Relaxed crystal structures

Ag4VO4 (I-4), relaxed in r2SCAN+rVV10:
{"group": "I-4", "cell": {"a": 7.841, "c": 4.233}, "sites": [["Ag", "8g", 0.0742, 0.3389, 0.4979], ["V", "2a", 0, 0, 0], ["O", "8g", 0.1065, 0.8486, 0.7803]]}

Ag6O (P-3m1), relaxed in r2SCAN+rVV10:
{"group": "P-3m1", "cell": {"a": 2.93, "c": 14.684}, "sites": [["Ag", "2d", "1/3", "2/3", 0.1064], ["Ag", "2c", 0, 0, 0.262], ["Ag", "2d", "2/3", "1/3", 0.4204], ["O", "1a", 0, 0, 0]]}

AgO (C2/c), relaxed in r2SCAN+rVV10:
{"group": "C2/c", "cell": {"a": 5.228, "b": 3.719, "c": 5.558, "beta": 99.75}, "sites": [["Ag", "4c", 0.25, 0.25, 0], ["O", "4e", 0, 0.4241, 0.25]]}

AgO (C2/m), relaxed in r2SCAN+rVV10:
{"group": "C2/m", "cell": {"a": 6.094, "b": 3.063, "c": 6.04, "beta": 113.28}, "sites": [["Ag", "2a", 0, 0, 0], ["Ag", "2d", 0, 0.5, 0.5], ["O", "4i", 0.6597, 0, 0.2391]]}

AgO (Fm-3m), relaxed in r2SCAN+rVV10:
{"group": "Fm-3m", "cell": {"a": 4.593}, "sites": [["Ag", "4a", 0, 0, 0], ["O", "4b", 0.5, 0.5, 0.5]]}

AgO (Cccm), relaxed in r2SCAN+rVV10:
{"group": "Cccm", "cell": {"a": 5.125, "b": 3.857, "c": 5.599}, "sites": [["Ag", "4e", 0.25, 0.25, 0], ["O", "4a", 0, 0, 0.25]]}

Ag3O2 (Immm), relaxed in PBEsol:
{"group": "Immm", "cell": {"a": 4.359, "b": 3.265, "c": 9.642}, "sites": [["Ag", "2a", 0, 0, 0], ["Ag", "4i", 0, 0, 0.3532], ["O", "4j", 0.5, 0, 0.3472]]}

Ag2VO4 (I-42m), relaxed in r2SCAN+rVV10:
{"group": "I-42m", "cell": {"a": 5.806, "c": 5.904}, "sites": [["Ag", "4d", 0, 0.5, 0.25], ["V", "2a", 0, 0, 0], ["O", "8i", 0.1718, 0.1718, 0.1688]]}

AgV2O6 (P-1), relaxed in r2SCAN+rVV10:
{"group": "P-1", "cell": {"a": 3.579, "b": 4.964, "c": 6.633, "alpha": 68.84, "beta": 87.35, "gamma": 69.59}, "sites": [["Ag", "1a", 0, 0, 0], ["V", "2i", 0.1717, 0.6297, 0.639], ["O", "2i", 0.0121, 0.9576, 0.6979], ["O", "2i", 0.2857, 0.3458, 0.8803], ["O", "2i", 0.3112, 0.3892, 0.4342]]}

VO2 (P42/mnm), relaxed in r2SCAN+rVV10:
{"group": "P4_2/mnm", "cell": {"a": 4.529, "c": 2.825}, "sites": [["V", "2a", 0, 0, 0], ["O", "4f", 0.2997, 0.2997, 0]]}
